Computed properties of Y8Ir6CuAu (I4/mmm)

Y8Ir6CuAu was derived from Y4Ir3Au (P4/mmm; itself a constructed crystal) by replacing 50% of the Au by Cu in an ordered pattern.

Method
Structure relaxed by r2SCAN in the program VASP. Relaxed separately: PBEsol (VASP), the machine-learned potential PET-OMat-S and BEEF-vdW (VASP).

Computing times, on virtual CPUs of a shared Intel Xeon server
Method | k-points | One run
r2SCAN (VASP) | 7×7×7 | 14 min on 16 CPUs
PBEsol (VASP) | 7×7×7 | 5.1 min on 16 CPUs
BEEF-vdW (VASP) | 7×7×7 | 7.9 min on 16 CPUs
PET-OMat-S | n/a | under 1 s on 1 CPU
One run is the wall time to compute the 16-atom cell from scratch, at fixed geometry with those k-points, plus any analysis of its bands, orbitals and charges, which differs between methods.

BEEF-vdW is a GGA with nonlocal correlation for dispersion forces, fitted with surface chemistry in mind. The density of states is a broadened average over interpolated bands, and can be 20% or more from the value at the Fermi level itself.

Structure
data_Y8Ir6CuAu
_symmetry_space_group_name_H-M 'I4/mmm'
_symmetry_Int_Tables_number 139
_cell_length_a 4.813
_cell_length_b 4.813
_cell_length_c 28.329
_cell_angle_alpha 90
_cell_angle_beta 90
_cell_angle_gamma 90
loop_
_atom_site_label
_atom_site_fract_x
_atom_site_fract_y
_atom_site_fract_z
Y1 0 0.5 0.189
Y2 0 0.5 0.0675
Ir1 0 0 0.2501
Ir2 0 0 0.374
Ir3 0 0 0.1272
Cu1 0 0 0.5
Au1 0 0 0

Stability
At 0 K, PET-OMat-S finds no imaginary vibration in a supercell of 64 atoms.

Properties
Formation energy (eV/atom): r2SCAN gives −0.846, PBEsol gives −0.728, PET-OMat-S gives −0.777, BEEF-vdW gives −0.794
Volume per atom (Å³): r2SCAN gives 20.51, PBEsol gives 19.90, PET-OMat-S gives 20.69, BEEF-vdW gives 20.99
Bulk modulus (GPa): PET-OMat-S gives 110
Density of states within 0.4 eV of E_F (states/eV per atom): r2SCAN gives 0.48, PBEsol gives 0.51, BEEF-vdW gives 0.54

It has no band gap in r2SCAN.